Relaxed surfaces of LiMgMo2N4 (P-3m1)

Miller indices refer to the conventional cell with roughly a = 2.9 Å, c = 10.5 Å. A slab's termination, or an adsorbate's site, needn't be the most stable one. Unless it was free, the lattice is the bulk crystal's, which may come from another functional.

A (0001) slab with Cl added as an adsorbate (ClLi4Mg4Mo8N16), relaxed in RPBE with the first 22 atoms held:
33
Lattice="2.9395 5.0914 0 -2.9395 5.0914 0 0 0 25.2052" pbc="T T F"
Li 0 5.087 6.459
Li 0 10.178 6.459
N -1.47 4.248 7.438
N 1.47 4.248 7.438
N 0 1.674 7.518
N 0 6.766 7.518
Mo 0 3.378 8.65
Mo 0 8.469 8.65
Mo -1.47 5.95 8.687
Mo 1.47 5.95 8.687
N 0 1.707 9.998
N -1.47 4.233 9.959
N 1.47 4.233 9.959
N 0 6.799 9.998
Mg 0 5.086 11.347
Mg 0 10.177 11.347
Mg -1.47 2.551 11.359
Mg 1.47 2.551 11.359
N 0 3.405 12.747
N -1.47 5.93 12.707
N 1.47 5.93 12.707
N 0 8.496 12.747
Mo -0.005 1.692 14.05
Mo -1.473 4.252 14.055
Mo 1.472 4.251 14.072
Mo 0.003 6.785 14.063
N 1.463 5.958 15.146
N -0.012 3.399 15.202
N -1.478 5.96 15.19
N 0.002 8.485 15.25
Li 1.346 2.512 16.633
Li -1.383 3.559 16.855
Cl 0.004 2.78 18.399

A (0001) slab with Cl added as an adsorbate (ClLi4Mg4Mo8N16), relaxed in RPBE with the first 22 atoms held:
33
Lattice="2.9395 5.0914 0 -2.9395 5.0914 0 0 0 25.2052" pbc="T T F"
Li 0 5.087 6.459
Li 0 10.178 6.459
N -1.47 4.248 7.438
N 1.47 4.248 7.438
N 0 1.674 7.518
N 0 6.766 7.518
Mo 0 3.378 8.65
Mo 0 8.469 8.65
Mo -1.47 5.95 8.687
Mo 1.47 5.95 8.687
N 0 1.707 9.998
N -1.47 4.233 9.959
N 1.47 4.233 9.959
N 0 6.799 9.998
Mg 0 5.086 11.347
Mg 0 10.177 11.347
Mg -1.47 2.551 11.359
Mg 1.47 2.551 11.359
N 0 3.405 12.747
N -1.47 5.93 12.707
N 1.47 5.93 12.707
N 0 8.496 12.747
Mo -1.47 4.247 14.048
Mo -0.002 1.692 14.05
Mo 1.47 4.248 14.079
Mo 0.002 6.783 14.05
N 1.47 5.948 15.143
N 0.001 3.38 15.231
N -1.47 5.934 15.202
N -0.001 8.471 15.231
Li -1.47 7.477 16.621
Li -1.47 3.676 16.766
Cl 1.47 7.007 18.081
